Relaxed crystal structures

KTlIn2Se4 (P4/mcc), relaxed in r2SCAN+rVV10:
{"group": "P4/mcc", "cell": {"a": 8.048, "c": 6.887}, "sites": [["K", "2a", 0, 0, 0.25], ["Tl", "2c", 0.5, 0.5, 0.25], ["In", "4f", 0, 0.5, 0.25], ["Se", "8m", 0.1722, 0.6744, 0]]}

KTl3In4Te8 (P422), relaxed in r2SCAN+rVV10:
{"group": "P422", "cell": {"a": 8.535, "c": 7.247}, "sites": [["K", "1a", 0, 0, 0], ["Tl", "1b", 0, 0, 0.5], ["Tl", "1c", 0.5, 0.5, 0], ["Tl", "1d", 0.5, 0.5, 0.5], ["In", "2e", 0.5, 0, 0], ["In", "2f", 0.5, 0, 0.5], ["Te", "8p", 0.18, 0.6792, 0.2506]]}

InAlAs2 (Pna21), relaxed in r2SCAN+rVV10:
{"group": "Pna2_1", "cell": {"a": 7.151, "b": 8.279, "c": 6.808}, "sites": [["Al", "4a", 0.0799, 0.1255, 0], ["In", "4a", 0.0868, 0.6239, 0.0009], ["As", "4a", 0.071, 0.1134, 0.3607], ["As", "4a", 0.0947, 0.637, 0.3879]]}

In2Ga3AlAs6 (P1), relaxed in r2SCAN+rVV10:
{"group": "P1", "cell": {"a": 7.071, "b": 7.068, "c": 6.719, "alpha": 90.03, "beta": 90.02, "gamma": 60.03}, "sites": [["In", "1a", 0.8285, 0.1715, 0], ["In", "1a", 0.1716, 0.8271, 0.5006], ["Al", "1a", 0.1672, 0.4941, -0.0005], ["Ga", "1a", 0.506, 0.8327, -0.0006], ["Ga", "1a", 0.8325, 0.5048, 0.5001], ["Ga", "1a", 0.4946, 0.1657, 0.5001], ["As", "1a", 0.8146, 0.1842, 0.3911], ["As", "1a", 0.1857, 0.8144, 0.8915], ["As", "1a", 0.166, 0.4801, 0.3658], ["As", "1a", 0.518, 0.8328, 0.3659], ["As", "1a", 0.834, 0.5181, 0.8658], ["As", "1a", 0.4821, 0.1656, 0.8659]]}

In2Ga3AlAs6 (P1), relaxed in r2SCAN+rVV10:
{"group": "P1", "cell": {"a": 7.096, "b": 7.096, "c": 7.081, "alpha": 99.52, "beta": 99.52, "gamma": 120.07}, "sites": [["In", "1a", 0, 0, 0], ["In", "1a", 0.1719, 0.8283, 0.5007], ["Al", "1a", 0.669, 0.331, 0.0006], ["Ga", "1a", 0.3408, 0.6608, 0.0006], ["Ga", "1a", 0.5029, 0.4978, 0.5006], ["Ga", "1a", 0.8337, 0.1695, 0.5013], ["As", "1a", 0.1295, 0.1432, 0.3897], ["As", "1a", 0.7758, 0.4406, 0.3684], ["As", "1a", 0.4786, 0.7871, 0.37], ["As", "1a", 0.6123, 0.604, 0.8681], ["As", "1a", 0.3153, 0.9576, 0.8903], ["As", "1a", 0.9587, 0.3068, 0.8704]]}

In2Ga3AlAs6 (P1), relaxed in r2SCAN+rVV10:
{"group": "P1", "cell": {"a": 7.075, "b": 5.791, "c": 8.201, "alpha": 90.04, "beta": 106.56, "gamma": 65.82}, "sites": [["In", "1a", 0, 0, 0], ["In", "1a", 0.665, 0.6669, 0.1747], ["Al", "1a", 0.336, 0.3326, 0.3454], ["Ga", "1a", 0.0036, 0.001, 0.5102], ["Ga", "1a", 0.6615, 0.6726, 0.6654], ["Ga", "1a", 0.3289, 0.3367, 0.8275], ["As", "1a", 0.0184, 0.2373, 0.2712], ["As", "1a", 0.6691, 0.9326, 0.4336], ["As", "1a", 0.3325, 0.5905, 0.5868], ["As", "1a", -0.0042, 0.2693, 0.7418], ["As", "1a", 0.6472, 0.9236, 0.9043], ["As", "1a", 0.3322, 0.5509, 0.0867]]}
